Relaxed structures from a DFT study of O on Ge's site in Ge (Fd-3m)

They can include metastable forms and reference structures, such as a clean host or a free molecule. Learned potentials proposed many of the starting structures, and made any amorphous part.

A periodic cell (Ge255O, charge -1, net moment 1 μB), relaxed in r2SCAN:
256
Lattice="-11.3521 11.3521 11.3521 11.3521 -11.3521 11.3521 11.3521 11.3521 -11.3521" pbc="T T T"
Ge 11.306 11.334 -8.567
Ge 7.153 12.78 -7.153
Ge 9.936 9.915 -7.108
Ge 8.509 5.668 -5.669
Ge 14.2 5.667 -5.664
Ge 5.68 8.516 -5.68
Ge 11.35 8.502 -5.679
Ge 8.523 11.348 -5.698
Ge 5.712 14.184 -5.712
Ge 4.257 7.105 -4.258
Ge 9.933 7.088 -4.254
Ge 7.103 9.938 -4.266
Ge 4.279 12.78 -4.279
Ge 4.259 18.435 -4.259
Ge 7.083 4.255 -4.249
Ge 12.778 4.252 -4.245
Ge 2.86 8.569 -2.86
Ge 2.85 14.19 -2.851
Ge 8.502 2.84 -2.825
Ge 14.203 2.836 -2.827
Ge 5.659 5.671 -2.835
Ge 11.352 5.672 -2.832
Ge 8.511 8.511 -2.841
Ge 11.351 11.349 -2.849
Ge 5.693 11.369 -2.848
Ge 2.84 19.846 -2.84
Ge 2.718 2.772 -2.719
Ge 7.076 1.418 -1.413
Ge 12.777 1.417 -1.414
Ge 18.503 1.398 -1.377
Ge 4.224 4.242 -1.434
Ge 9.928 4.258 -1.413
Ge 15.627 4.254 -1.409
Ge 7.086 7.095 -1.42
Ge 12.774 7.097 -1.42
Ge 1.448 7.169 -1.448
Ge 9.933 9.932 -1.423
Ge 4.274 9.964 -1.423
Ge 1.424 12.779 -1.424
Ge 7.109 12.781 -1.423
Ge 4.263 15.606 -1.42
Ge 1.415 18.436 -1.416
Ge 1.186 1.463 -1.187
Ge 14.201 -0.003 0.001
Ge 19.918 -0.018 0.046
Ge 5.646 2.836 -0.001
Ge 11.352 2.836 -0.001
Ge 17.059 2.836 0.001
O 0.022 3.925 -0.022
Ge 2.861 5.743 -0.049
Ge 8.505 5.678 0.003
Ge 14.199 5.678 -0.003
Ge 0 8.539 0
Ge 5.683 8.535 -0.004
Ge 11.352 8.514 0
Ge 2.845 11.368 0.002
Ge 8.521 11.357 -0.001
Ge 0 14.195 0
Ge 5.686 14.192 0.001
Ge 2.842 17.02 0.001
Ge 0 19.859 0
Ge -1.175 1.474 1.174
Ge 1.239 4.44 1.236
Ge 7.079 -1.42 1.419
Ge 12.775 -1.42 1.418
Ge 4.201 1.4 1.38
Ge 9.927 1.418 1.413
Ge 15.628 1.418 1.413
Ge 7.077 4.254 1.41
Ge 12.776 4.258 1.412
Ge 4.263 7.12 1.415
Ge 9.929 7.097 1.42
Ge -1.448 7.17 1.448
Ge 7.102 9.944 1.424
Ge 1.42 9.952 1.421
Ge -1.424 12.78 1.424
Ge 4.268 12.778 1.428
Ge 1.43 15.605 1.431
Ge -1.416 18.436 1.416
Ge 4.266 18.431 1.426
Ge 1.429 21.26 1.433
Ge -2.716 2.767 2.716
Ge 2.666 2.843 2.667
Ge 8.507 -2.836 2.841
Ge 14.193 -2.841 2.841
Ge 5.642 0.009 2.82
Ge 11.353 0.005 2.83
Ge 17.05 -0.004 2.829
Ge 8.501 2.836 2.827
Ge 14.202 2.84 2.825
Ge 5.654 5.673 2.826
Ge 11.352 5.672 2.831
Ge 2.838 8.53 2.838
Ge 8.511 8.516 2.844
Ge 11.353 11.349 2.848
Ge 0.002 11.368 2.845
Ge 0 17.02 2.842
Ge -2.841 19.846 2.84
Ge 2.84 19.842 2.841
Ge -0.052 5.739 2.858
Ge -2.861 8.569 2.861
Ge 5.687 11.362 2.851
Ge -2.851 14.191 2.851
Ge 2.863 14.195 2.863
Ge 4.149 4.241 4.149
Ge 4.249 -1.425 4.25
Ge 9.928 -1.408 4.249
Ge 15.618 -1.414 4.249
Ge 1.377 1.398 4.2
Ge 7.07 1.419 4.238
Ge 12.775 1.429 4.243
Ge -1.437 4.24 4.223
Ge 9.925 4.252 4.244
Ge 15.621 4.255 4.25
Ge 7.1 -4.264 4.271
Ge 12.772 -4.257 4.266
Ge -4.258 7.104 4.258
Ge 1.416 7.117 4.26
Ge 7.081 7.088 4.252
Ge 12.771 7.087 4.253
Ge 4.261 9.941 4.261
Ge 9.932 9.932 4.273
Ge -1.423 9.963 4.274
Ge -4.279 12.78 4.279
Ge 1.428 12.778 4.269
Ge 7.114 12.772 4.282
Ge -1.42 15.606 4.263
Ge 4.299 15.603 4.299
Ge -4.259 18.435 4.259
Ge 1.426 18.431 4.266
Ge 2.819 0.009 5.642
Ge -0.001 2.836 5.645
Ge 5.61 2.845 5.61
Ge 8.526 -5.679 5.698
Ge 14.186 -5.681 5.692
Ge 5.675 -2.835 5.675
Ge 11.356 -2.818 5.669
Ge 8.5 0.01 5.664
Ge 14.2 0.017 5.659
Ge 11.35 2.84 5.666
Ge -2.835 5.671 5.659
Ge 2.826 5.672 5.654
Ge 8.504 5.667 5.664
Ge 14.195 5.668 5.669
Ge -5.681 8.516 5.68
Ge -0.004 8.532 5.681
Ge 5.677 8.517 5.677
Ge 11.353 8.502 5.678
Ge -2.848 11.369 5.694
Ge 2.851 11.362 5.688
Ge 8.532 11.361 5.709
Ge -5.712 14.184 5.712
Ge 0.001 14.192 5.687
Ge 5.742 14.197 5.742
Ge 12.786 -7.11 7.128
Ge 4.271 -4.264 7.1
Ge 9.936 -4.232 7.089
Ge 1.419 -1.42 7.079
Ge 7.09 -1.412 7.091
Ge 12.775 -1.388 7.078
Ge -1.413 1.418 7.076
Ge 4.238 1.42 7.07
Ge 9.924 1.426 7.083
Ge -4.25 4.255 7.083
Ge 1.409 4.254 7.077
Ge 7.053 4.251 7.053
Ge 12.772 4.253 7.089
Ge -1.42 7.094 7.085
Ge 4.251 7.089 7.081
Ge 9.926 7.079 7.086
Ge -4.267 9.938 7.103
Ge 1.424 9.943 7.101
Ge 7.102 9.927 7.103
Ge 12.768 9.914 7.107
Ge -1.423 12.781 7.109
Ge 4.282 12.772 7.114
Ge 7.204 -7.112 7.204
Ge -7.153 12.78 7.153
Ge 5.698 -5.68 8.526
Ge 11.401 -5.61 8.492
Ge 2.841 -2.836 8.508
Ge 8.514 -2.822 8.514
Ge 5.664 0.01 8.5
Ge 11.349 0.015 8.507
Ge -2.826 2.84 8.502
Ge 2.827 2.836 8.501
Ge 8.489 2.842 8.489
Ge -5.669 5.668 8.509
Ge 0.003 5.678 8.505
Ge 5.663 5.667 8.504
Ge 11.351 5.668 8.51
Ge -2.841 8.511 8.511
Ge 2.844 8.516 8.511
Ge 8.511 8.489 8.512
Ge -5.698 11.348 8.524
Ge -0.001 11.356 8.521
Ge 5.709 11.361 8.533
Ge 8.685 -8.51 8.686
Ge 7.092 -4.235 9.936
Ge 4.251 -1.41 9.928
Ge 9.931 -1.4 9.931
Ge 1.413 1.417 9.927
Ge 7.083 1.426 9.924
Ge -1.412 4.258 9.928
Ge 4.244 4.252 9.926
Ge 9.921 4.253 9.922
Ge -4.254 7.087 9.933
Ge 1.42 7.097 9.929
Ge 7.086 7.078 9.926
Ge -7.107 9.915 9.936
Ge -1.423 9.932 9.933
Ge 4.273 9.932 9.933
Ge 9.919 9.908 9.922
Ge 10.116 -6.913 10.113
Ge 8.507 0.016 11.35
Ge -8.564 11.331 11.312
Ge 8.494 -5.613 11.404
Ge 5.671 -2.82 11.355
Ge 2.831 0.004 11.353
Ge 0 2.836 11.352
Ge 5.665 2.84 11.351
Ge -2.832 5.672 11.352
Ge 2.831 5.672 11.352
Ge 8.509 5.668 11.351
Ge -5.678 8.502 11.351
Ge 0 8.514 11.352
Ge 5.678 8.502 11.353
Ge -2.849 11.349 11.351
Ge 7.129 -7.112 12.789
Ge 4.266 -4.258 12.772
Ge 1.418 -1.42 12.775
Ge 7.077 -1.389 12.775
Ge -1.413 1.418 12.777
Ge 4.242 1.429 12.775
Ge -4.245 4.252 12.778
Ge 1.412 4.258 12.776
Ge 7.088 4.254 12.772
Ge -1.421 7.097 12.775
Ge 4.254 7.088 12.771
Ge 7.107 9.915 12.768
Ge 5.693 -5.681 14.187
Ge 2.841 -2.841 14.193
Ge 5.658 0.017 14.2
Ge -2.827 2.836 14.203
Ge 2.825 2.84 14.202
Ge -5.664 5.667 14.2
Ge -0.003 5.678 14.199
Ge 5.668 5.668 14.195
Ge 4.249 -1.414 15.619
Ge 1.413 1.418 15.628
Ge -1.41 4.254 15.627
Ge 4.249 4.255 15.621
Ge 2.828 -0.004 17.05
Ge 0 2.836 17.058
Ge -1.38 1.4 18.503
Ge 0.04 -0.022 19.916

A periodic cell (Ge255O, charge -2), relaxed in r2SCAN:
256
Lattice="-11.3521 11.3521 11.3521 11.3521 -11.3521 11.3521 11.3521 11.3521 -11.3521" pbc="T T T"
Ge 11.328 11.309 -8.508
Ge 9.916 9.895 -7.094
Ge 7.1 12.765 -7.092
Ge 8.509 5.673 -5.674
Ge 14.189 5.68 -5.677
Ge 11.362 8.514 -5.666
Ge 8.523 11.347 -5.676
Ge 5.675 14.182 -5.672
Ge 7.088 4.256 -4.253
Ge 12.768 4.26 -4.259
Ge 4.251 7.098 -4.253
Ge 9.934 7.092 -4.257
Ge 7.097 9.931 -4.256
Ge 2.843 2.835 -2.829
Ge 8.501 2.838 -2.828
Ge 14.19 2.842 -2.838
Ge 5.669 5.677 -2.831
Ge 11.344 5.668 -2.832
Ge 8.513 8.51 -2.834
Ge 14.184 8.505 -2.836
Ge 5.674 11.346 -2.832
Ge 1.429 1.409 -1.41
Ge 7.092 1.416 -1.399
Ge 12.77 1.428 -1.418
Ge 18.451 1.427 -1.413
Ge 4.265 4.249 -1.404
Ge 9.929 4.253 -1.409
Ge 15.61 4.261 -1.417
Ge 1.431 7.092 -1.398
Ge 7.097 7.089 -1.411
Ge 12.77 7.088 -1.421
Ge 4.254 9.925 -1.408
Ge 9.938 9.937 -1.427
Ge 7.096 12.781 -1.43
Ge 4.248 15.608 -1.427
Ge 8.511 -0.008 0.021
Ge 14.184 0.02 0.019
Ge 19.869 0.001 0.001
Ge 5.676 2.837 0.028
Ge 11.347 2.829 0.006
Ge 17.029 2.843 0.007
Ge 2.863 5.674 0.03
Ge 8.504 5.664 0.016
Ge 14.186 5.672 0.005
Ge 5.68 8.504 0.019
Ge 11.354 8.514 -0.004
Ge 2.826 11.356 -0.005
Ge 8.519 11.367 -0.015
Ge 5.673 14.194 -0.007
Ge 2.829 17.028 -0.007
Ge 0.055 2.833 0.056
Ge 12.766 -1.417 1.426
Ge 4.3 1.317 1.388
Ge -1.41 1.409 1.43
Ge 9.923 1.427 1.432
Ge 15.606 1.432 1.433
Ge 12.763 4.258 1.42
Ge -1.398 7.092 1.432
Ge 9.935 7.101 1.415
Ge 15.611 7.089 1.422
Ge 1.421 9.93 1.422
Ge 7.098 9.961 1.404
Ge 4.247 12.778 1.41
Ge 1.371 15.607 1.372
Ge 4.25 18.449 1.418
Ge 1.417 21.267 1.418
Ge 7.08 -1.407 1.453
Ge 1.506 4.249 1.506
Ge 7.13 4.224 1.463
Ge 4.282 7.076 1.469
Ge 11.335 -0.012 2.841
Ge 17.026 -0.002 2.839
Ge -2.83 2.835 2.844
Ge 14.176 2.839 2.848
Ge 11.339 5.671 2.842
Ge 17.026 5.671 2.845
Ge 14.188 8.511 2.838
Ge 8.556 8.586 2.813
Ge -0.006 11.357 2.827
Ge 5.672 11.365 2.834
Ge 2.81 14.198 2.811
Ge -0.008 17.028 2.83
Ge 2.85 -2.828 2.851
Ge 5.754 0.054 2.924
Ge 2.855 2.619 2.856
Ge 8.463 2.74 2.905
Ge 0.029 5.673 2.864
Ge 5.777 5.708 2.89
Ge 2.85 8.516 2.85
O 4.104 3.016 4.1
Ge 9.894 4.249 4.227
Ge 7.169 7.192 4.233
Ge 1.41 12.778 4.248
Ge -1.428 15.608 4.249
Ge 4.242 15.613 4.243
Ge 7.089 -4.25 4.264
Ge 4.258 -1.383 4.259
Ge 9.913 -1.427 4.267
Ge 15.602 -1.418 4.259
Ge 1.388 1.318 4.302
Ge 12.748 1.418 4.259
Ge -1.405 4.249 4.266
Ge 15.605 4.249 4.262
Ge -4.254 7.098 4.252
Ge 1.468 7.076 4.283
Ge 12.765 7.092 4.253
Ge -1.408 9.925 4.255
Ge 4.262 9.947 4.263
Ge 9.959 9.97 4.256
Ge 7.093 12.781 4.257
Ge 1.417 18.449 4.251
Ge 6.88 1.641 4.501
Ge 4.822 4.484 4.823
Ge 8.442 0.025 5.583
Ge 8.516 -5.672 5.679
Ge 5.675 -2.817 5.676
Ge 11.348 -2.845 5.671
Ge 17.025 -2.838 5.676
Ge 14.176 0.002 5.676
Ge 0.027 2.837 5.678
Ge 11.312 2.84 5.665
Ge -2.832 5.677 5.67
Ge 8.478 5.683 5.651
Ge 14.179 5.667 5.673
Ge 0.019 8.503 5.681
Ge 5.681 8.531 5.682
Ge 11.342 8.511 5.672
Ge -2.833 11.346 5.675
Ge 2.833 11.365 5.673
Ge 8.518 11.366 5.678
Ge -5.673 14.182 5.676
Ge -0.008 14.194 5.674
Ge 5.672 14.199 5.673
Ge 2.924 0.054 5.755
Ge 2.889 5.707 5.777
Ge 6.744 4.275 6.745
Ge 4.501 1.642 6.881
Ge 9.862 1.401 7.039
Ge 7.102 -7.091 7.103
Ge 12.778 -7.095 7.103
Ge 4.263 -4.25 7.09
Ge 9.937 -4.258 7.107
Ge 1.453 -1.407 7.081
Ge 7.092 -1.387 7.093
Ge 12.749 -1.413 7.096
Ge -1.4 1.416 7.093
Ge 15.602 1.412 7.099
Ge 1.462 4.224 7.131
Ge 12.749 4.245 7.081
Ge -4.253 4.256 7.089
Ge -1.411 7.089 7.098
Ge 9.912 7.084 7.081
Ge 15.606 7.082 7.083
Ge -4.256 9.931 7.097
Ge 7.097 9.948 7.098
Ge 12.767 9.928 7.092
Ge 1.403 9.961 7.099
Ge -7.093 12.765 7.1
Ge -1.431 12.781 7.097
Ge 4.256 12.781 7.094
Ge 4.232 7.192 7.169
Ge 8.303 2.845 8.304
Ge 5.582 0.026 8.442
Ge 8.532 -8.507 8.533
Ge 5.678 -5.672 8.517
Ge 11.362 -5.677 8.529
Ge 8.499 -2.829 8.5
Ge 14.18 -2.832 8.518
Ge 0.02 -0.008 8.512
Ge 11.311 0.021 8.494
Ge 2.904 2.74 8.464
Ge -2.828 2.838 8.502
Ge 14.177 2.837 8.508
Ge -5.675 5.673 8.51
Ge 0.015 5.664 8.505
Ge 5.65 5.683 8.479
Ge 11.322 5.662 8.496
Ge -2.834 8.51 8.514
Ge 8.509 8.511 8.509
Ge 14.18 8.492 8.499
Ge -5.676 11.347 8.524
Ge -0.016 11.367 8.52
Ge 5.678 11.366 8.518
Ge 2.812 8.585 8.557
Ge 9.803 4.233 9.804
Ge 7.106 -4.258 9.938
Ge 4.266 -1.427 9.914
Ge 9.923 -1.418 9.923
Ge 1.431 1.427 9.924
Ge 7.039 1.401 9.862
Ge 12.747 1.417 9.917
Ge 4.226 4.249 9.895
Ge -1.41 4.253 9.93
Ge -4.258 7.092 9.935
Ge 1.414 7.101 9.936
Ge 7.08 7.084 9.913
Ge 12.751 7.077 9.921
Ge -7.095 9.895 9.916
Ge -1.428 9.937 9.939
Ge 9.929 9.928 9.93
Ge 9.969 -7.102 9.97
Ge 4.255 9.97 9.96
Ge 5.67 -2.844 11.349
Ge 2.84 -0.012 11.335
Ge 8.493 0.021 11.312
Ge 0.005 2.829 11.348
Ge 5.664 2.84 11.313
Ge 11.277 2.843 11.278
Ge -2.833 5.668 11.345
Ge 2.841 5.671 11.339
Ge 8.495 5.662 11.323
Ge 5.671 8.511 11.343
Ge 11.346 8.505 11.347
Ge -8.509 11.309 11.328
Ge 8.528 -5.677 11.363
Ge 11.35 -2.832 11.351
Ge -5.667 8.513 11.363
Ge -0.005 8.514 11.354
Ge 7.095 -1.413 12.75
Ge 4.259 1.418 12.749
Ge 9.916 1.417 12.748
Ge 7.08 4.245 12.75
Ge 7.102 -7.095 12.779
Ge 1.425 -1.417 12.766
Ge -1.419 1.428 12.771
Ge -4.26 4.26 12.769
Ge 1.419 4.258 12.764
Ge -1.422 7.088 12.771
Ge 4.252 7.092 12.766
Ge 9.92 7.077 12.752
Ge 7.092 9.928 12.767
Ge 8.517 -2.832 14.181
Ge 0.019 0.02 14.185
Ge 5.675 0.002 14.177
Ge -2.839 2.842 14.191
Ge 2.847 2.839 14.177
Ge 8.507 2.837 14.178
Ge -5.678 5.68 14.189
Ge 0.004 5.672 14.186
Ge 5.672 5.667 14.18
Ge -2.837 8.505 14.185
Ge 2.837 8.511 14.188
Ge 8.498 8.492 14.181
Ge 4.259 -1.418 15.603
Ge 1.432 1.432 15.607
Ge 7.098 1.412 15.603
Ge 4.261 4.249 15.606
Ge -1.418 4.261 15.611
Ge 1.421 7.089 15.612
Ge 7.082 7.083 15.607
Ge 5.675 -2.838 17.026
Ge 2.838 -0.001 17.027
Ge 0.006 2.843 17.029
Ge 2.844 5.671 17.027
Ge -1.414 1.427 18.452
Ge 0 0.001 19.87

A periodic cell (Ge255O, charge -2), relaxed in HSE06:
256
Lattice="-11.372 11.372 11.372 11.372 -11.372 11.372 11.372 11.372 -11.372" pbc="T T T"
Ge 11.278 11.376 -8.605
Ge 8.614 14.106 -8.614
Ge 9.96 9.936 -7.122
Ge 7.132 12.808 -7.132
Ge 14.223 5.681 -5.679
Ge 5.69 8.529 -5.69
Ge 11.365 8.517 -5.688
Ge 8.532 11.363 -5.708
Ge 5.697 14.204 -5.698
Ge 7.1 4.261 -4.263
Ge 12.802 4.26 -4.255
Ge 4.268 7.114 -4.268
Ge 9.953 7.097 -4.261
Ge 7.116 9.954 -4.272
Ge 4.269 12.801 -4.269
Ge 4.264 18.468 -4.265
Ge 2.865 8.577 -2.865
Ge 5.7 11.384 -2.85
Ge 11.372 11.369 -2.856
Ge 8.517 2.842 -2.831
Ge 14.228 2.841 -2.834
Ge 5.674 5.679 -2.841
Ge 11.371 5.679 -2.836
Ge 8.527 8.525 -2.845
Ge 2.845 14.214 -2.845
Ge 5.692 17.049 -2.846
Ge 2.847 19.886 -2.848
Ge 4.234 4.236 -1.462
Ge 1.452 7.171 -1.452
Ge 7.086 1.417 -1.418
Ge 12.801 1.418 -1.417
Ge 18.548 1.389 -1.361
Ge 9.946 4.261 -1.415
Ge 15.656 4.256 -1.41
Ge 7.102 7.105 -1.425
Ge 12.797 7.107 -1.423
Ge 9.952 9.949 -1.427
Ge 4.281 9.976 -1.425
Ge 1.421 12.799 -1.421
Ge 7.12 12.801 -1.425
Ge 4.267 15.635 -1.419
Ge 1.417 18.478 -1.417
Ge 1.166 1.583 -1.166
Ge 2.877 5.741 -0.059
Ge 5.651 2.839 -0.005
Ge 11.372 2.838 0
Ge 17.093 2.839 0.004
O 0.003 4.059 -0.004
Ge 8.52 5.685 0.004
Ge 14.224 5.685 -0.004
Ge 0 8.542 0
Ge 5.695 8.546 -0.004
Ge 11.372 8.528 0
Ge 2.848 11.383 0.004
Ge 8.536 11.375 -0.001
Ge 0 14.221 0
Ge 5.694 14.216 0.002
Ge 2.845 17.056 0.001
Ge 0 19.908 0
Ge 19.977 0.004 0.093
Ge -1.166 1.586 1.166
Ge 1.245 4.46 1.245
Ge 1.423 -1.41 1.422
Ge 7.089 -1.424 1.422
Ge 4.196 1.388 1.361
Ge 9.943 1.418 1.417
Ge 15.658 1.417 1.418
Ge 7.088 4.256 1.41
Ge 12.798 4.261 1.414
Ge 4.273 7.125 1.414
Ge 9.947 7.107 1.423
Ge 12.791 9.949 1.426
Ge 1.423 9.961 1.422
Ge 7.115 9.959 1.426
Ge -1.421 12.799 1.421
Ge 4.275 12.798 1.431
Ge 1.433 15.635 1.433
Ge -1.417 18.478 1.417
Ge 4.268 18.473 1.428
Ge -1.452 7.171 1.452
Ge 2.662 2.834 2.662
Ge 8.521 -2.843 2.846
Ge 5.645 0.012 2.817
Ge 11.372 0.003 2.836
Ge 17.079 -0.009 2.84
Ge 8.515 2.841 2.834
Ge 14.227 2.842 2.831
Ge 5.663 5.677 2.832
Ge 11.372 5.678 2.835
Ge 2.842 8.535 2.842
Ge 14.217 8.525 2.845
Ge 0.004 11.383 2.848
Ge -2.845 14.214 2.845
Ge 0.001 17.056 2.845
Ge -2.848 19.886 2.847
Ge 2.831 19.898 2.831
Ge -0.059 5.741 2.876
Ge 8.526 8.529 2.851
Ge -2.865 8.577 2.865
Ge 5.698 11.38 2.858
Ge 11.372 11.369 2.856
Ge 2.867 14.22 2.867
Ge 4.149 4.238 4.149
Ge 1.361 1.389 4.196
Ge 7.079 1.419 4.243
Ge -1.462 4.236 4.234
Ge 7.112 -4.274 4.279
Ge 12.797 -4.267 4.27
Ge 4.253 -1.426 4.253
Ge 9.945 -1.413 4.257
Ge 15.644 -1.418 4.256
Ge 12.797 1.429 4.252
Ge 9.942 4.26 4.254
Ge 15.643 4.261 4.263
Ge -4.268 7.114 4.267
Ge 1.414 7.125 4.272
Ge 7.092 7.098 4.26
Ge 12.791 7.097 4.26
Ge 9.95 9.948 4.283
Ge -1.424 9.976 4.28
Ge 4.268 9.952 4.268
Ge -4.27 12.801 4.269
Ge 1.432 12.798 4.275
Ge 7.129 12.791 4.293
Ge -1.419 15.635 4.267
Ge 4.307 15.63 4.307
Ge -4.265 18.468 4.264
Ge 1.429 18.473 4.268
Ge 2.817 0.013 5.645
Ge 5.619 2.85 5.618
Ge 8.54 -5.695 5.709
Ge 14.213 -5.693 5.698
Ge 5.681 -2.84 5.681
Ge 11.375 -2.826 5.677
Ge 8.513 0.008 5.674
Ge 14.222 0.012 5.672
Ge -0.005 2.839 5.651
Ge 11.37 2.844 5.677
Ge -2.841 5.679 5.674
Ge 2.832 5.677 5.663
Ge 8.521 5.681 5.679
Ge 14.218 5.677 5.68
Ge -5.69 8.529 5.69
Ge -0.003 8.545 5.694
Ge 5.69 8.532 5.69
Ge 11.378 8.516 5.687
Ge -2.85 11.384 5.7
Ge 2.858 11.38 5.698
Ge 8.554 11.384 5.726
Ge -5.698 14.204 5.698
Ge 0.002 14.216 5.694
Ge -2.846 17.049 5.692
Ge 5.753 14.222 5.753
Ge 12.834 -7.136 7.137
Ge 4.28 -4.274 7.112
Ge 9.958 -4.247 7.099
Ge 1.422 -1.424 7.088
Ge 7.104 -1.42 7.104
Ge 12.796 -1.396 7.091
Ge -1.418 1.417 7.086
Ge 4.243 1.419 7.079
Ge 9.94 1.426 7.096
Ge -4.263 4.261 7.1
Ge 1.41 4.256 7.087
Ge 7.065 4.258 7.065
Ge 12.791 4.263 7.105
Ge -1.425 7.105 7.102
Ge 4.26 7.098 7.092
Ge 9.943 7.101 7.104
Ge 7.119 9.946 7.119
Ge 12.784 9.936 7.121
Ge -4.272 9.954 7.115
Ge 1.426 9.958 7.114
Ge -7.133 12.808 7.132
Ge -1.425 12.801 7.12
Ge 4.293 12.791 7.129
Ge 7.223 -7.134 7.222
Ge 5.709 -5.695 8.54
Ge 11.43 -5.631 8.495
Ge 2.846 -2.843 8.521
Ge 8.53 -2.837 8.53
Ge 5.674 0.008 8.513
Ge 11.368 0.011 8.523
Ge -2.831 2.842 8.516
Ge 2.834 2.841 8.515
Ge 8.505 2.848 8.504
Ge 0.004 5.685 8.52
Ge 5.679 5.681 8.521
Ge 11.371 5.684 8.527
Ge -2.845 8.525 8.527
Ge 2.851 8.529 8.526
Ge 8.54 8.526 8.54
Ge -5.707 11.363 8.531
Ge -0.001 11.375 8.536
Ge 5.727 11.384 8.554
Ge -8.615 14.106 8.615
Ge 8.709 -8.538 8.709
Ge 4.257 -1.414 9.945
Ge 9.949 -1.411 9.949
Ge 1.417 1.418 9.943
Ge 7.097 1.426 9.94
Ge -1.414 4.261 9.946
Ge 4.255 4.26 9.942
Ge 9.939 4.263 9.939
Ge 1.423 7.107 9.946
Ge 7.104 7.101 9.943
Ge 4.283 9.948 9.95
Ge 9.95 9.962 9.949
Ge 7.1 -4.247 9.958
Ge -4.26 7.097 9.953
Ge -7.121 9.936 9.96
Ge -1.427 9.949 9.952
Ge 10.127 -6.911 10.126
Ge -8.604 11.375 11.278
Ge 8.496 -5.631 11.431
Ge 5.678 -2.827 11.375
Ge 2.836 0.003 11.372
Ge 8.523 0.011 11.368
Ge 0 2.838 11.372
Ge 5.677 2.844 11.37
Ge -2.835 5.678 11.371
Ge 2.836 5.679 11.372
Ge 8.527 5.684 11.371
Ge -5.687 8.516 11.365
Ge 0 8.528 11.372
Ge 5.687 8.517 11.378
Ge -2.856 11.369 11.372
Ge 2.856 11.369 11.372
Ge 7.137 -7.136 12.834
Ge 4.27 -4.267 12.796
Ge 7.091 -1.396 12.796
Ge -1.417 1.418 12.8
Ge 4.252 1.429 12.797
Ge -4.255 4.26 12.802
Ge 1.414 4.261 12.798
Ge 7.105 4.263 12.791
Ge -1.423 7.107 12.797
Ge 4.26 7.097 12.791
Ge 1.426 9.949 12.791
Ge 7.122 9.936 12.784
Ge 5.698 -5.693 14.213
Ge 5.672 0.012 14.222
Ge -2.834 2.841 14.228
Ge 2.831 2.842 14.227
Ge -5.679 5.681 14.223
Ge -0.004 5.685 14.223
Ge 5.68 5.677 14.218
Ge 2.845 8.525 14.216
Ge 4.256 -1.418 15.644
Ge 4.263 4.261 15.643
Ge 1.418 1.417 15.658
Ge -1.41 4.256 15.656
Ge 2.84 -0.009 17.079
Ge 0.004 2.839 17.093
Ge -1.361 1.388 18.548
Ge 0.094 0.003 19.976
